Relaxed structures: Fd-3m ZnGa2O4(100) on Fdd2 Sr3As4(110)

2 cells of ZnGa2O4(100) on 1 of Sr3As4(110), with [011] along [001]; the film is strained by +1.7% and −1.2% in the plane and −0.3% along its normal. The learned potential PET-MAD placed the film on the substrate, for up to three pairs of terminations. DFT then relaxed up to 6 Å on each side of the interface, with the rest of the substrate held and the rest of the film rigid, and the same atoms of each slab alone.

The interface (32 As, 36 Ga, 72 O, 24 Sr and 18 Zn atoms), relaxed in r2SCAN+rVV10:
182
Lattice="5.9836 0 0 0 11.6323 0 0 0 56" pbc="T T F"
As 0.093 8.869 7.01
Sr 1.339 6.184 7.863
Sr 5.905 0.095 7.986
As 5.949 3.261 8.572
As 4.441 5.221 8.696
As 1.701 9.26 8.796
Sr 4.559 8.394 9.705
Sr 2.992 2.768 9.878
As 4.307 0.033 10.557
As 0.033 1.852 10.706
As 1.556 7.593 10.719
Sr 5.825 4.958 11.604
Sr 1.34 10.704 11.675
As 5.874 7.98 12.516
As 2.882 4.154 12.656
Sr 4.337 1.411 13.509
Sr 2.841 7.187 13.558
As 3.006 10.291 14.435
As 1.387 0.531 14.48
As 4.502 4.54 14.489
Sr 1.504 3.69 15.445
Sr 0.008 9.506 15.445
As 4.502 2.841 16.401
As 1.387 6.849 16.41
As 3.006 8.722 16.455
Sr 2.841 0.194 17.332
Sr 4.337 5.969 17.381
As 2.882 3.227 18.234
As 5.874 11.033 18.374
Sr 1.345 8.29 19.227
Sr 5.833 2.433 19.276
As 0.014 5.538 20.153
As 4.378 7.41 20.198
As 1.51 11.419 20.207
Sr 3 4.753 21.163
Sr 4.495 10.569 21.163
As 4.378 2.096 22.128
As 1.51 9.72 22.119
As 0.014 3.969 22.173
Sr 5.833 7.073 23.05
Sr 1.345 1.216 23.099
As 5.874 10.106 23.952
As 2.852 6.313 24.151
Sr 4.354 3.578 24.855
Sr 2.892 9.347 24.922
As 3.097 0.846 25.695
As 1.437 2.691 25.932
As 4.582 6.684 25.888
Sr 0.26 0.155 27.221
Sr 1.687 5.937 27.189
As 4.777 4.841 27.543
As 3.385 10.937 27.583
As 1.65 9.168 28.07
Sr 2.66 2.451 28.745
Sr 4.736 8.056 28.779
As 3.489 5.237 29.662
O 1.401 0.602 29.794
O 0.591 6.589 29.764
O 0.764 3.385 29.928
Ga 2.288 10.628 30.062
Ga 5.851 4.923 30.186
O 3.814 9.562 30.292
Zn 0.861 1.9 31.163
Zn 1.124 7.538 31.262
O 5.392 5 32.145
Ga 4.064 9.448 32.116
O 2.552 10.905 32.072
O 5.252 10.934 32.239
O 2.642 2.112 32.268
O 5.24 2.111 32.298
Ga 3.939 3.622 32.315
O 2.712 5.045 32.325
Ga 4.002 6.436 32.278
O 2.65 7.902 32.311
O 5.357 7.902 32.255
Ga 3.931 0.601 32.409
Zn 0.933 10.874 33.202
Zn 1.034 5.036 33.276
O 4.022 6.655 34.239
O 3.981 9.268 34.16
O 3.934 0.829 34.306
Ga 2.459 2.144 34.313
Ga 5.464 2.132 34.317
O 3.984 3.437 34.257
Ga 2.501 7.972 34.29
Ga 5.488 7.973 34.28
O 0.972 0.831 34.387
O 0.977 3.444 34.394
O 0.998 6.652 34.392
O 0.993 9.283 34.377
Zn 3.978 5.063 35.369
Zn 3.978 10.811 35.368
O 2.34 2.145 36.279
O 5.615 2.145 36.279
O 2.34 7.961 36.279
O 5.615 7.961 36.279
Ga 0.986 0.692 36.374
Ga 0.985 3.599 36.371
Ga 0.986 6.508 36.374
Ga 0.985 9.416 36.371
O 2.34 5.053 36.466
O 5.615 5.053 36.466
O 2.34 10.869 36.466
O 5.615 10.87 36.466
Zn 3.977 2.145 37.386
Zn 3.977 7.961 37.386
O 0.986 0.555 38.359
O 0.986 3.735 38.359
Ga 2.481 5.053 38.447
Ga 5.473 5.053 38.447
O 0.986 6.371 38.359
O 0.986 9.551 38.359
Ga 2.481 10.869 38.447
Ga 5.473 10.869 38.447
O 3.978 0.555 38.536
O 3.977 3.735 38.536
O 3.978 6.371 38.536
O 3.977 9.551 38.536
Zn 0.986 2.145 39.509
Zn 0.986 7.961 39.509
O 2.623 5.053 40.429
O 5.332 5.053 40.429
O 2.623 10.869 40.429
O 5.332 10.869 40.429
Ga 3.977 0.691 40.521
Ga 3.977 3.6 40.524
Ga 3.977 6.507 40.521
Ga 3.977 9.416 40.524
O 2.623 2.145 40.616
O 5.332 2.145 40.616
O 2.623 7.962 40.616
O 5.332 7.961 40.616
Zn 0.986 5.053 41.536
Zn 0.986 10.869 41.536
O 3.977 0.827 42.508
O 3.977 3.463 42.509
O 3.977 6.643 42.508
O 3.977 9.279 42.509
Ga 2.481 2.144 42.597
Ga 5.473 2.144 42.597
Ga 2.481 7.96 42.597
Ga 5.473 7.961 42.597
O 0.985 0.827 42.686
O 0.986 3.463 42.686
O 0.985 6.643 42.686
O 0.986 9.279 42.686
Zn 3.967 5.052 43.627
Zn 3.967 10.868 43.627
O 2.337 2.142 44.585
O 5.62 2.148 44.582
O 2.337 7.958 44.585
O 5.62 7.964 44.582
Ga 0.969 0.685 44.666
Ga 1.005 3.591 44.681
O 5.612 5.026 44.711
O 2.337 5.064 44.734
Ga 0.969 6.501 44.666
Ga 1.005 9.408 44.681
O 5.612 10.842 44.711
O 2.337 10.88 44.734
Zn 3.981 2.205 45.666
Zn 3.981 8.021 45.666
O 0.943 0.495 46.639
Ga 5.422 4.996 46.644
O 0.943 6.311 46.639
Ga 5.422 10.812 46.644
O 0.994 3.762 46.708
Ga 2.505 5.107 46.69
O 0.994 9.578 46.708
Ga 2.505 10.924 46.69
O 3.919 3.814 46.837
O 3.919 9.63 46.837
O 4.04 0.567 46.873
O 4.04 6.383 46.873
Zn 0.972 2.103 47.95
Zn 0.972 7.919 47.95
Ga 3.952 1.747 48.582
Ga 3.952 7.563 48.582
O 2.34 1.3 48.945
O 2.34 7.116 48.945
O 5.46 2.411 49.001
O 5.46 8.227 49.001

The strained slab of Fd-3m ZnGa2O4(100) alone (36 Ga, 72 O and 18 Zn atoms), relaxed in r2SCAN+rVV10:
126
Lattice="5.9836 0 0 0 11.6323 0 0 0 33.6" pbc="T T F"
O 1.232 0.55 7.24
O 0.623 6.74 7.194
O 0.65 3.479 7.273
Ga 0.478 5.107 7.742
O 2.932 9.268 7.691
Ga 2.102 10.83 7.774
Zn 1.585 7.88 8.201
Zn 1.006 2.039 8.39
O 5.401 5.048 9.44
O 2.781 5.056 9.466
Ga 3.954 9.378 9.503
O 5.199 10.851 9.484
O 2.591 10.963 9.629
O 2.704 2.145 9.659
O 5.319 2.131 9.691
Ga 4.018 3.62 9.689
O 5.277 7.951 9.666
Ga 4.019 0.643 9.801
Ga 4.066 6.452 9.779
O 2.656 7.842 9.793
Zn 1.141 5.095 10.628
Zn 0.836 10.889 10.613
O 4.008 3.486 11.624
O 3.969 9.289 11.595
O 3.994 0.862 11.698
Ga 2.488 2.161 11.683
Ga 5.505 2.18 11.697
O 4.031 6.64 11.686
Ga 2.501 7.989 11.711
Ga 5.493 8.013 11.65
O 0.987 0.855 11.772
O 1.021 3.496 11.761
O 1.005 6.657 11.786
O 0.987 9.312 11.773
Zn 3.997 5.06 12.803
Zn 3.986 10.839 12.766
O 2.354 2.173 13.671
O 5.629 2.173 13.671
O 2.354 7.989 13.671
O 5.629 7.989 13.671
Ga 1 0.72 13.765
Ga 1 3.627 13.763
Ga 1 6.536 13.765
Ga 1 9.444 13.763
O 2.354 5.081 13.857
O 5.629 5.081 13.857
O 2.354 10.897 13.857
O 5.629 10.898 13.857
Zn 3.992 2.173 14.777
Zn 3.992 7.989 14.777
O 1 3.763 15.75
O 1 9.579 15.75
O 1 0.583 15.751
Ga 2.496 5.081 15.839
Ga 5.487 5.08 15.839
O 1 6.399 15.751
Ga 2.496 10.897 15.839
Ga 5.487 10.897 15.839
O 3.992 0.583 15.928
O 3.991 3.763 15.927
O 3.992 6.399 15.928
O 3.991 9.579 15.927
Zn 1 2.173 16.9
Zn 1 7.989 16.9
O 2.637 5.081 17.82
O 5.346 5.081 17.821
O 2.637 10.897 17.82
O 5.346 10.897 17.821
Ga 3.991 0.719 17.913
Ga 3.992 3.628 17.915
Ga 3.991 6.535 17.913
Ga 3.992 9.444 17.915
O 2.637 2.173 18.007
O 5.346 2.173 18.007
O 2.637 7.99 18.007
O 5.346 7.989 18.007
Zn 1 5.081 18.927
Zn 1 10.897 18.927
O 3.992 0.855 19.9
O 3.992 3.491 19.9
O 3.992 6.671 19.9
O 3.992 9.307 19.9
Ga 2.495 2.172 19.989
Ga 5.487 2.172 19.989
Ga 2.495 7.988 19.989
Ga 5.487 7.989 19.989
O 1 0.855 20.077
O 1 3.491 20.078
O 1 6.671 20.077
O 1 9.307 20.078
Zn 3.981 5.08 21.018
Zn 3.981 10.896 21.018
O 2.351 2.17 21.977
O 5.634 2.176 21.973
O 2.351 7.986 21.977
O 5.634 7.992 21.973
Ga 0.983 0.713 22.057
Ga 1.02 3.619 22.073
O 2.351 5.091 22.126
O 5.627 5.054 22.102
Ga 0.983 6.529 22.057
Ga 1.02 9.436 22.073
O 2.351 10.908 22.126
O 5.627 10.87 22.102
Zn 3.995 2.233 23.057
Zn 3.995 8.049 23.057
O 0.957 0.523 24.03
Ga 5.437 5.024 24.035
O 0.957 6.339 24.03
Ga 5.437 10.84 24.035
O 1.008 3.79 24.099
Ga 2.519 5.136 24.081
O 1.008 9.606 24.099
Ga 2.519 10.952 24.081
O 3.933 3.842 24.228
O 3.933 9.658 24.228
O 4.054 0.595 24.264
O 4.054 6.411 24.264
Zn 0.986 2.131 25.341
Zn 0.986 7.947 25.341
Ga 3.967 1.775 25.973
Ga 3.967 7.591 25.973
O 2.354 1.328 26.336
O 2.354 7.144 26.336
O 5.474 2.439 26.393
O 5.474 8.255 26.393

The interface (32 As, 36 Ga, 72 O, 24 Sr and 18 Zn atoms), relaxed in r2SCAN+rVV10:
182
Lattice="5.9836 0 0 0 11.6323 0 0 0 56" pbc="T T F"
As 0.093 8.869 6.992
Sr 1.339 6.184 7.845
Sr 5.905 0.095 7.968
As 5.949 3.261 8.555
As 4.441 5.221 8.678
As 1.701 9.26 8.778
Sr 4.559 8.394 9.687
Sr 2.992 2.768 9.86
As 4.307 0.033 10.539
As 0.033 1.852 10.688
As 1.556 7.593 10.701
Sr 5.825 4.958 11.586
Sr 1.34 10.704 11.657
As 5.874 7.98 12.498
As 2.882 4.154 12.638
Sr 4.337 1.411 13.491
Sr 2.841 7.187 13.54
As 3.006 10.291 14.417
As 1.387 0.531 14.462
As 4.502 4.54 14.471
Sr 1.504 3.69 15.427
Sr 0.008 9.506 15.427
As 4.502 2.841 16.383
As 1.387 6.849 16.392
As 3.006 8.722 16.437
Sr 2.841 0.194 17.314
Sr 4.337 5.969 17.363
As 2.882 3.227 18.216
As 5.874 11.033 18.356
Sr 1.345 8.29 19.209
Sr 5.833 2.433 19.258
As 0.014 5.538 20.135
As 4.378 7.41 20.18
As 1.51 11.419 20.189
Sr 3 4.753 21.145
Sr 4.495 10.569 21.145
As 4.378 2.096 22.111
As 1.51 9.72 22.101
As 0.014 3.969 22.155
Sr 5.833 7.073 23.032
Sr 1.345 1.216 23.081
As 5.874 10.106 23.934
As 2.736 6.31 24.045
Sr 4.279 3.537 24.806
Sr 2.885 9.389 24.965
As 4.41 6.739 25.753
As 3.074 0.786 25.886
As 1.414 2.632 25.925
Sr 0.237 11.62 26.908
Sr 1.609 5.596 27.2
As 4.664 4.967 27.402
As 3.321 11.029 27.978
Sr 4.65 7.944 28.581
As 1.623 9.332 28.587
Sr 4.42 2.292 28.811
O 0.168 0.755 29.54
As 3.426 5.181 29.595
O 0.594 6.659 29.59
O 0.494 3.486 29.654
Ga 5.82 5.087 30.123
Ga 0.099 10.657 30.111
O 4.576 9.585 30.155
Zn 1.013 2.082 30.838
Zn 1.222 7.838 30.941
Ga 4.133 9.476 31.949
O 2.722 2.151 32.008
O 5.472 5.061 32.046
O 2.887 10.938 32.001
O 5.615 10.993 32.007
O 5.342 2.187 32.112
Ga 4.011 3.672 32.144
O 5.504 7.926 32.15
O 2.789 7.985 32.1
Ga 4.14 0.651 32.211
O 2.811 5.114 32.194
Ga 4.109 6.504 32.163
Zn 1.136 5.116 33.13
Zn 1.274 10.93 33.08
O 4.141 9.331 33.999
O 4.102 0.886 34.113
Ga 2.59 2.187 34.141
Ga 5.6 2.202 34.143
O 4.085 3.481 34.085
O 4.131 6.719 34.104
Ga 2.641 8.035 34.135
Ga 5.635 8.034 34.112
O 1.12 0.892 34.224
O 1.106 3.497 34.225
O 1.141 6.715 34.243
O 1.155 9.342 34.224
Zn 4.11 5.111 35.209
Zn 4.12 10.873 35.203
O 2.479 2.203 36.117
O 5.754 2.203 36.116
O 2.479 8.019 36.117
O 5.754 8.02 36.116
Ga 1.124 0.749 36.209
Ga 1.124 3.657 36.211
Ga 1.124 6.565 36.209
Ga 1.124 9.473 36.211
O 2.479 5.111 36.303
O 5.754 5.111 36.303
O 2.479 10.927 36.303
O 5.754 10.927 36.303
Zn 4.116 2.203 37.223
Zn 4.116 8.02 37.223
O 1.124 0.613 38.196
O 1.125 3.794 38.196
O 1.124 6.43 38.196
O 1.125 9.61 38.196
Ga 2.62 5.112 38.285
Ga 5.612 5.112 38.285
Ga 2.62 10.928 38.285
Ga 5.612 10.928 38.285
O 4.116 0.614 38.373
O 4.117 3.793 38.373
O 4.116 6.43 38.373
O 4.117 9.609 38.373
Zn 1.125 2.203 39.346
Zn 1.125 8.019 39.346
O 2.762 5.111 40.266
O 5.471 5.111 40.266
O 2.762 10.928 40.266
O 5.471 10.927 40.266
Ga 4.116 0.749 40.361
Ga 4.116 3.657 40.358
Ga 4.116 6.565 40.361
Ga 4.116 9.473 40.358
O 2.762 2.203 40.453
O 5.471 2.203 40.453
O 2.762 8.019 40.453
O 5.471 8.019 40.453
Zn 1.125 5.112 41.373
Zn 1.125 10.928 41.373
O 4.116 0.886 42.346
O 4.116 3.522 42.346
O 4.116 6.702 42.346
O 4.116 9.338 42.346
Ga 2.62 2.204 42.434
Ga 5.612 2.204 42.434
Ga 2.62 8.02 42.434
Ga 5.612 8.02 42.434
O 1.125 0.885 42.523
O 1.124 3.522 42.523
O 1.125 6.701 42.523
O 1.124 9.338 42.523
Zn 4.037 5.112 43.487
Zn 4.037 10.928 43.487
O 2.47 2.201 44.419
O 5.765 2.189 44.415
O 2.47 8.018 44.419
O 5.765 8.005 44.415
Ga 1.148 0.752 44.504
Ga 1.131 3.67 44.501
O 5.747 5.144 44.49
Ga 1.148 6.568 44.504
Ga 1.131 9.486 44.501
O 5.747 10.96 44.49
O 2.445 5.122 44.658
O 2.445 10.938 44.658
Zn 4.103 2.079 45.498
Zn 4.103 7.895 45.498
Ga 5.482 5.141 46.372
Ga 5.482 10.958 46.372
O 0.995 3.832 46.455
O 0.995 9.648 46.455
O 1.029 0.623 46.596
O 4.177 3.727 46.582
O 1.029 6.439 46.596
O 4.177 9.543 46.582
O 4.064 0.523 46.67
O 4.064 6.339 46.67
Ga 2.556 5.107 46.791
Ga 2.556 10.924 46.791
Zn 0.59 2.257 47.553
Zn 0.59 8.074 47.553
Ga 4.041 3.441 48.501
Ga 4.041 9.257 48.501
O 2.619 4.453 48.582
O 2.619 10.269 48.582
O 5.457 2.589 49
O 5.457 8.405 49

The strained slab of Fd-3m ZnGa2O4(100) alone (36 Ga, 72 O and 18 Zn atoms), relaxed in r2SCAN+rVV10:
126
Lattice="5.9836 0 0 0 11.6323 0 0 0 33.6" pbc="T T F"
O 0.967 0.407 7.196
O 1.005 3.432 7.19
O 0.909 6.702 7.157
O 4.722 9.472 7.528
Ga 0.74 5.051 7.618
Ga 5.824 10.823 7.582
Zn 1.091 1.942 8.295
Zn 1.096 7.765 8.622
O 5.47 5.062 9.288
Ga 4.117 9.453 9.321
O 2.837 5.076 9.381
O 2.798 7.964 9.543
O 2.859 10.886 9.475
O 5.485 10.989 9.531
O 2.76 2.155 9.582
O 5.373 2.159 9.58
Ga 4.087 3.637 9.582
Ga 4.123 6.462 9.637
Ga 4.062 0.657 9.721
O 5.445 7.916 9.661
Zn 1.182 5.092 10.527
Zn 1.219 10.934 10.5
O 4.109 3.517 11.521
O 4.101 6.668 11.547
O 4.114 9.301 11.493
O 4.099 0.897 11.619
Ga 2.596 2.2 11.595
Ga 5.61 2.188 11.584
Ga 2.631 8.042 11.583
Ga 5.599 8.037 11.599
O 1.12 0.887 11.682
O 1.112 3.521 11.669
O 1.134 6.689 11.664
O 1.131 9.329 11.669
Zn 4.112 5.09 12.689
Zn 4.114 10.862 12.654
O 2.476 2.197 13.57
O 5.751 2.197 13.57
O 2.476 8.013 13.57
O 5.751 8.013 13.57
Ga 1.121 0.743 13.662
Ga 1.121 3.651 13.664
Ga 1.121 6.559 13.662
Ga 1.121 9.467 13.664
O 2.476 5.105 13.756
O 5.751 5.105 13.756
O 2.476 10.921 13.756
O 5.751 10.921 13.756
Zn 4.113 2.197 14.677
Zn 4.113 8.013 14.677
O 1.121 0.607 15.649
O 1.121 3.787 15.65
O 1.121 6.423 15.649
O 1.121 9.604 15.65
Ga 2.617 5.106 15.738
Ga 5.609 5.106 15.738
Ga 2.617 10.922 15.738
Ga 5.609 10.922 15.738
O 4.113 0.607 15.826
O 4.113 3.787 15.827
O 4.113 6.423 15.826
O 4.113 9.603 15.827
Zn 1.121 2.197 16.799
Zn 1.121 8.013 16.799
O 2.759 5.105 17.72
O 5.468 5.105 17.72
O 2.759 10.921 17.72
O 5.468 10.921 17.72
Ga 4.113 0.742 17.814
Ga 4.113 3.651 17.812
Ga 4.113 6.559 17.814
Ga 4.113 9.467 17.812
O 2.759 2.196 17.906
O 5.468 2.197 17.906
O 2.759 8.013 17.906
O 5.468 8.013 17.906
Zn 1.121 5.105 18.826
Zn 1.121 10.921 18.826
O 4.113 0.879 19.799
O 4.113 3.515 19.799
O 4.113 6.695 19.799
O 4.113 9.331 19.799
Ga 2.617 2.198 19.888
Ga 5.609 2.197 19.888
Ga 2.617 8.014 19.888
Ga 5.609 8.014 19.888
O 1.122 0.879 19.977
O 1.121 3.515 19.976
O 1.122 6.695 19.977
O 1.121 9.332 19.976
Zn 4.034 5.105 20.941
Zn 4.034 10.921 20.941
O 2.466 2.195 21.872
O 5.762 2.183 21.868
O 5.744 5.138 21.943
O 2.466 8.011 21.872
O 5.762 7.999 21.868
O 5.744 10.954 21.943
Ga 1.145 0.745 21.957
Ga 1.128 3.664 21.954
Ga 1.145 6.561 21.957
Ga 1.128 9.48 21.954
O 2.442 5.115 22.111
O 2.442 10.932 22.111
Zn 4.1 2.072 22.951
Zn 4.1 7.888 22.951
Ga 5.479 5.135 23.825
Ga 5.479 10.951 23.825
O 0.992 3.826 23.908
O 0.992 9.642 23.908
O 1.026 0.617 24.05
O 4.174 3.72 24.035
O 1.026 6.433 24.05
O 4.174 9.537 24.035
O 4.061 0.516 24.123
O 4.061 6.332 24.123
Ga 2.553 5.101 24.245
Ga 2.553 10.917 24.245
Zn 0.587 2.251 25.006
Zn 0.587 8.067 25.006
Ga 4.038 3.434 25.955
O 2.616 4.446 26.036
Ga 4.038 9.25 25.955
O 2.616 10.262 26.036
O 5.454 2.583 26.453
O 5.454 8.399 26.453
